Relaxed structures from a DFT study of atomic H adsorbed on Mo(321) precovered with 13.5 H per nm²

They can include metastable forms and reference structures, such as a clean host or a free molecule. Learned potentials proposed many of the starting structures, and made any amorphous part.

A slab (H16Mo66), relaxed in rev-vdW-DF2 with the first 30 atoms held:
82
Lattice="9.9571 0 0 -1.9914 11.1768 0 0 0 22.5" pbc="T T F"
Mo 0 0 6
Mo 7.966 1.863 6
Mo 5.974 3.726 6
Mo 3.983 5.588 6
Mo 1.991 7.451 6
Mo 0 9.314 6
Mo 2.987 0.532 6.841
Mo 0.996 2.395 6.841
Mo 8.961 4.258 6.841
Mo 6.97 6.121 6.841
Mo 4.978 7.983 6.841
Mo 2.987 9.846 6.841
Mo 5.974 1.065 7.683
Mo 3.983 2.927 7.683
Mo 1.991 4.79 7.683
Mo 0 6.653 7.683
Mo 7.966 8.516 7.683
Mo 5.974 10.379 7.683
Mo 8.961 1.597 8.525
Mo 6.97 3.46 8.525
Mo 4.978 5.322 8.525
Mo 2.987 7.185 8.525
Mo 0.996 9.048 8.525
Mo -0.996 10.911 8.525
Mo 3.983 0.266 9.366
Mo 1.991 2.129 9.366
Mo 0 3.992 9.366
Mo 7.966 5.854 9.366
Mo 5.974 7.717 9.366
Mo 3.983 9.58 9.366
Mo 6.987 0.805 10.221
Mo 5.003 2.662 10.229
Mo 3.014 4.524 10.223
Mo 1.018 6.38 10.214
Mo -0.981 8.248 10.207
Mo 6.983 10.119 10.21
Mo 0.035 1.309 11.062
Mo 8.009 3.167 11.061
Mo 6.02 5.04 11.064
Mo 4.021 6.898 11.06
Mo 2.022 8.755 11.051
Mo 0.04 10.624 11.056
Mo 3.007 1.852 11.906
Mo 1.028 3.704 11.899
Mo -0.964 5.583 11.894
Mo 6.996 7.454 11.866
Mo 4.985 9.315 11.859
Mo 3.006 11.164 11.908
Mo -0.002 7.934 12.75
Mo 7.97 0.482 12.777
Mo 5.995 2.36 12.774
Mo 4.003 4.217 12.777
Mo 1.997 6.077 12.786
Mo 7.965 9.783 12.752
Mo 0.971 1.017 13.527
Mo 8.963 2.954 13.541
Mo 6.996 4.842 13.499
Mo 5.029 6.669 13.49
Mo 3.008 8.489 13.51
Mo 0.958 10.325 13.525
H 9.146 1.217 14.3
Mo 3.879 1.551 14.298
H 7.155 3.117 14.289
Mo 1.886 3.428 14.31
H 5.194 4.962 14.29
Mo -0.102 5.328 14.27
H 3.223 6.771 14.266
Mo 7.915 7.183 14.332
H 1.136 8.573 14.271
Mo 5.954 8.987 14.297
H -0.893 10.452 14.305
Mo 3.896 10.86 14.309
H 5.738 1.586 14.673
H 3.753 3.444 14.679
H 1.789 5.308 14.704
H 5.714 10.901 14.754
H 2.079 1.69 15.087
H 0.099 3.587 15.13
H 4.079 9.145 15.108
H 2.076 10.993 15.078
H -0.897 6.377 15.621
H 7.061 8.237 15.648

A slab (H16Mo66), relaxed in rev-vdW-DF2 with the first 30 atoms held:
82
Lattice="9.9571 0 0 -1.9914 11.1768 0 0 0 22.5" pbc="T T F"
Mo 0 0 6
Mo 7.966 1.863 6
Mo 5.974 3.726 6
Mo 3.983 5.588 6
Mo 1.991 7.451 6
Mo 0 9.314 6
Mo 2.987 0.532 6.841
Mo 0.996 2.395 6.841
Mo 8.961 4.258 6.841
Mo 6.97 6.121 6.841
Mo 4.978 7.983 6.841
Mo 2.987 9.846 6.841
Mo 5.974 1.065 7.683
Mo 3.983 2.927 7.683
Mo 1.991 4.79 7.683
Mo 0 6.653 7.683
Mo 7.966 8.516 7.683
Mo 5.974 10.379 7.683
Mo 8.961 1.597 8.525
Mo 6.97 3.46 8.525
Mo 4.978 5.322 8.525
Mo 2.987 7.185 8.525
Mo 0.996 9.048 8.525
Mo -0.996 10.911 8.525
Mo 3.983 0.266 9.366
Mo 1.991 2.129 9.366
Mo 0 3.992 9.366
Mo 7.966 5.854 9.366
Mo 5.974 7.717 9.366
Mo 3.983 9.58 9.366
Mo 6.986 0.802 10.218
Mo 4.997 2.668 10.222
Mo 3.012 4.523 10.226
Mo 1.016 6.384 10.218
Mo -0.976 8.246 10.204
Mo 6.984 10.116 10.212
Mo 4.013 6.891 11.047
Mo 0.039 1.311 11.058
Mo 8.004 3.174 11.058
Mo 6.016 5.039 11.067
Mo 2.033 8.761 11.058
Mo 0.032 10.623 11.053
Mo 4.985 0.001 11.86
Mo 3.011 1.845 11.913
Mo 1.016 3.711 11.904
Mo -0.969 5.577 11.897
Mo 6.988 7.451 11.87
Mo 5.004 9.3 11.893
Mo 7.955 9.795 12.739
Mo 7.97 0.475 12.76
Mo 5.986 2.346 12.778
Mo 3.996 4.218 12.776
Mo 1.998 6.077 12.788
Mo 0.003 7.936 12.752
Mo 0.96 1.013 13.52
Mo 6.993 4.798 13.495
Mo 5.026 6.681 13.544
Mo 3.025 8.523 13.488
Mo 0.999 10.33 13.522
Mo 8.951 2.936 13.55
H 9.072 1.163 14.292
Mo 3.887 1.547 14.306
H 7.163 3.096 14.313
Mo 1.887 3.419 14.303
H 5.185 4.934 14.266
Mo -0.125 5.341 14.277
H 3.213 6.801 14.269
Mo 7.927 7.182 14.327
H 1.142 8.58 14.262
Mo 5.912 9.03 14.335
H -0.834 10.449 14.26
Mo 3.974 10.832 14.296
H 5.717 1.589 14.712
H 3.748 3.445 14.681
H 1.784 5.306 14.681
H 2.07 1.679 15.073
H 0.098 3.578 15.111
H 5.998 7.238 15.127
H 2.095 10.999 15.09
H 7.552 8.787 15.288
H -0.908 6.384 15.632
H 5.077 10.098 15.653

A slab (H16Mo66), relaxed in rev-vdW-DF2 with the first 30 atoms held:
82
Lattice="9.9571 0 0 -1.9914 11.1768 0 0 0 22.5" pbc="T T F"
Mo 0 0 6
Mo 7.966 1.863 6
Mo 5.974 3.726 6
Mo 3.983 5.588 6
Mo 1.991 7.451 6
Mo 0 9.314 6
Mo 2.987 0.532 6.841
Mo 0.996 2.395 6.841
Mo 8.961 4.258 6.841
Mo 6.97 6.121 6.841
Mo 4.978 7.983 6.841
Mo 2.987 9.846 6.841
Mo 5.974 1.065 7.683
Mo 3.983 2.927 7.683
Mo 1.991 4.79 7.683
Mo 0 6.653 7.683
Mo 7.966 8.516 7.683
Mo 5.974 10.379 7.683
Mo 8.961 1.597 8.525
Mo 6.97 3.46 8.525
Mo 4.978 5.322 8.525
Mo 2.987 7.185 8.525
Mo 0.996 9.048 8.525
Mo -0.996 10.911 8.525
Mo 3.983 0.266 9.366
Mo 1.991 2.129 9.366
Mo 0 3.992 9.366
Mo 7.966 5.854 9.366
Mo 5.974 7.717 9.366
Mo 3.983 9.58 9.366
Mo 6.991 0.796 10.218
Mo 4.998 2.658 10.204
Mo 3.002 4.527 10.212
Mo 1.012 6.39 10.218
Mo -0.978 8.257 10.222
Mo 6.995 10.111 10.226
Mo 0.03 1.303 11.048
Mo 8.008 3.173 11.058
Mo 6.007 5.035 11.053
Mo 4.022 6.9 11.058
Mo 2.03 8.763 11.058
Mo 0.041 10.627 11.067
Mo 3.005 1.863 11.87
Mo 1.022 3.712 11.893
Mo -0.989 5.59 11.861
Mo 6.994 7.434 11.913
Mo 4.999 9.3 11.904
Mo 3.014 11.165 11.897
Mo 3.973 4.206 12.738
Mo 7.973 0.489 12.788
Mo 5.978 2.348 12.752
Mo 1.995 6.062 12.76
Mo 0.012 7.935 12.779
Mo 7.979 9.806 12.776
Mo 1.044 1.093 13.544
Mo 8.999 2.935 13.488
Mo 6.972 4.742 13.522
Mo 4.943 6.602 13.52
Mo 1.019 10.386 13.495
Mo 2.977 8.524 13.55
H 9.188 1.213 14.27
Mo 3.944 1.594 14.328
H 7.117 2.992 14.262
Mo 1.929 3.442 14.335
H 5.14 4.861 14.261
Mo -0.008 5.244 14.296
H 3.098 6.751 14.291
Mo 7.87 7.135 14.306
H 1.189 8.685 14.315
Mo 5.87 9.008 14.303
H -0.79 10.522 14.265
Mo 3.858 10.93 14.278
H -0.256 7.178 14.712
H 7.731 9.033 14.68
H 5.768 10.895 14.681
H 2.014 1.648 15.127
H 8.069 5.41 15.088
H 6.052 7.267 15.072
H 4.08 9.166 15.11
H 3.569 3.196 15.291
H 5.066 0.795 15.633
H 1.094 4.509 15.653

A slab (H16Mo66), relaxed in rev-vdW-DF2 with the first 30 atoms held:
82
Lattice="9.9571 0 0 -1.9914 11.1768 0 0 0 22.5" pbc="T T F"
Mo 0 0 6
Mo 7.966 1.863 6
Mo 5.974 3.726 6
Mo 3.983 5.588 6
Mo 1.991 7.451 6
Mo 0 9.314 6
Mo 2.987 0.532 6.841
Mo 0.996 2.395 6.841
Mo 8.961 4.258 6.841
Mo 6.97 6.121 6.841
Mo 4.978 7.983 6.841
Mo 2.987 9.846 6.841
Mo 5.974 1.065 7.683
Mo 3.983 2.927 7.683
Mo 1.991 4.79 7.683
Mo 0 6.653 7.683
Mo 7.966 8.516 7.683
Mo 5.974 10.379 7.683
Mo 8.961 1.597 8.525
Mo 6.97 3.46 8.525
Mo 4.978 5.322 8.525
Mo 2.987 7.185 8.525
Mo 0.996 9.048 8.525
Mo -0.996 10.911 8.525
Mo 3.983 0.266 9.366
Mo 1.991 2.129 9.366
Mo 0 3.992 9.366
Mo 7.966 5.854 9.366
Mo 5.974 7.717 9.366
Mo 3.983 9.58 9.366
Mo 6.996 0.798 10.225
Mo 5.002 2.655 10.215
Mo 3 4.522 10.209
Mo 1.007 6.39 10.202
Mo -0.981 8.258 10.219
Mo 6.992 10.116 10.229
Mo 6.003 5.029 11.047
Mo 0.045 1.314 11.066
Mo 8.004 3.176 11.066
Mo 4.018 6.897 11.055
Mo 2.031 8.761 11.06
Mo 0.041 10.624 11.058
Mo 3.018 1.855 11.892
Mo 1.017 3.731 11.87
Mo -0.985 5.592 11.871
Mo 6.979 7.444 11.892
Mo 5 9.3 11.909
Mo 3.015 11.154 11.901
Mo -0.005 7.93 12.737
Mo 7.983 0.493 12.78
Mo 5.976 2.346 12.785
Mo 3.979 4.208 12.751
Mo 1.982 6.062 12.756
Mo 7.984 9.803 12.776
Mo 1.019 1.116 13.499
Mo 9.013 2.944 13.491
Mo 6.994 4.764 13.508
Mo 4.96 6.603 13.525
Mo 2.949 8.464 13.527
Mo 0.987 10.395 13.543
H 9.181 1.237 14.292
Mo 3.873 1.601 14.27
H 7.202 3.048 14.264
Mo 1.938 3.465 14.33
H 5.122 4.848 14.267
Mo -0.016 5.322 14.321
H 3.098 6.713 14.29
Mo 7.901 7.108 14.343
H 1.13 8.637 14.28
Mo 5.879 8.994 14.299
H -0.818 10.568 14.29
Mo 3.876 10.872 14.308
H 5.768 1.574 14.701
H 7.747 9.019 14.665
H 5.741 10.892 14.678
H 8.002 5.36 15.081
H 6.057 7.282 15.107
H 4.071 9.131 15.076
H 2.085 11.029 15.12
H -0.431 6.938 15.276
H 3.077 2.65 15.617
H 1.089 4.524 15.645

A slab (H16Mo66), relaxed in rev-vdW-DF2 with the first 30 atoms held:
82
Lattice="9.9571 0 0 -1.9914 11.1768 0 0 0 22.5" pbc="T T F"
Mo 0 0 6
Mo 7.966 1.863 6
Mo 5.974 3.726 6
Mo 3.983 5.588 6
Mo 1.991 7.451 6
Mo 0 9.314 6
Mo 2.987 0.532 6.841
Mo 0.996 2.395 6.841
Mo 8.961 4.258 6.841
Mo 6.97 6.121 6.841
Mo 4.978 7.983 6.841
Mo 2.987 9.846 6.841
Mo 5.974 1.065 7.683
Mo 3.983 2.927 7.683
Mo 1.991 4.79 7.683
Mo 0 6.653 7.683
Mo 7.966 8.516 7.683
Mo 5.974 10.379 7.683
Mo 8.961 1.597 8.525
Mo 6.97 3.46 8.525
Mo 4.978 5.322 8.525
Mo 2.987 7.185 8.525
Mo 0.996 9.048 8.525
Mo -0.996 10.911 8.525
Mo 3.983 0.266 9.366
Mo 1.991 2.129 9.366
Mo 0 3.992 9.366
Mo 7.966 5.854 9.366
Mo 5.974 7.717 9.366
Mo 3.983 9.58 9.366
Mo 6.995 0.799 10.227
Mo 5.006 2.659 10.225
Mo 3.01 4.519 10.215
Mo 1.015 6.388 10.209
Mo -0.98 8.256 10.214
Mo 6.989 10.114 10.222
Mo 0.043 1.306 11.056
Mo 8.01 3.175 11.06
Mo 6.008 5.029 11.058
Mo 4.025 6.893 11.059
Mo 2.032 8.765 11.059
Mo 0.037 10.622 11.062
Mo 3.019 1.844 11.899
Mo 1.033 3.721 11.891
Mo -0.973 5.59 11.854
Mo 6.998 7.441 11.9
Mo 4.998 9.304 11.909
Mo 3.007 11.163 11.906
Mo 7.99 0.496 12.768
Mo 5.999 2.355 12.776
Mo 3.994 4.217 12.787
Mo 2.004 6.071 12.752
Mo 0.008 7.912 12.759
Mo 7.981 9.812 12.775
Mo 1.007 1.091 13.541
Mo 8.993 2.957 13.484
Mo 7.011 4.771 13.517
Mo 4.981 6.624 13.514
Mo 2.949 8.463 13.526
Mo 0.976 10.333 13.529
H 9.154 1.25 14.296
Mo 3.88 1.565 14.31
H 7.189 3.063 14.294
Mo 1.892 3.467 14.27
H 5.217 4.905 14.282
Mo -0.044 5.287 14.304
H 3.125 6.721 14.291
Mo 7.922 7.136 14.266
H 1.1 8.588 14.314
Mo 5.877 9.013 14.298
H -0.804 10.539 14.305
Mo 3.875 10.874 14.299
H 5.742 1.584 14.693
H 3.776 3.445 14.712
H 7.731 9.053 14.66
H 5.736 10.909 14.675
H 2.094 1.718 15.126
H 6.071 7.307 15.102
H 4.071 9.137 15.075
H 2.081 11.008 15.095
H 8.116 5.475 15.161
H 1.091 4.518 15.62
